Relaxed surfaces of LaCuPb (P63mc)

Miller indices refer to the conventional cell with roughly a = 4.7 Å, c = 7.9 Å. A slab's termination, or an adsorbate's site, needn't be the most stable one. Unless it was free, the lattice is the bulk crystal's, which may come from another functional.

A (10-12) slab with N added as an adsorbate (Cu12La12NPb12), relaxed in RPBE with the first 20 atoms held:
37
Lattice="9.6013 0 0 0 11.5462 0 0 0 22.8261" pbc="T T F"
Pb 2.4 0.358 6.636
Pb 7.201 0.358 6.636
La 0 2.688 7.106
La 4.801 2.688 7.106
La 2.4 8.503 7.221
La 7.201 8.503 7.221
Cu 0 6.468 7.343
Cu 4.801 6.468 7.343
Pb 2.4 5.037 7.413
Pb 7.201 5.037 7.413
Cu 0 11.131 7.864
Cu 4.801 11.131 7.864
Pb 0 8.823 9.455
Pb 4.801 8.823 9.455
Cu 2.4 3.489 9.91
Cu 7.201 3.489 9.91
La 0 5.549 10.051
La 4.801 5.549 10.051
La 2.4 11.322 10.051
La 7.201 11.322 10.051
Pb 0 2.035 10.286
Pb 4.801 2.215 10.69
Cu 2.405 8.276 10.94
Cu 7.196 8.276 10.94
Cu 0 11.419 12.219
Cu 4.801 11.457 12.296
Pb 2.425 5.817 12.433
Pb 7.176 5.817 12.433
Cu 4.801 4.434 12.753
La 0 8.207 12.998
La 4.801 8.223 12.986
La 1.974 2.45 13.131
La 7.627 2.45 13.131
Cu 0 4.896 13.193
Pb 2.401 10.388 13.27
Pb 7.2 10.388 13.27
N 0 3.045 13.792
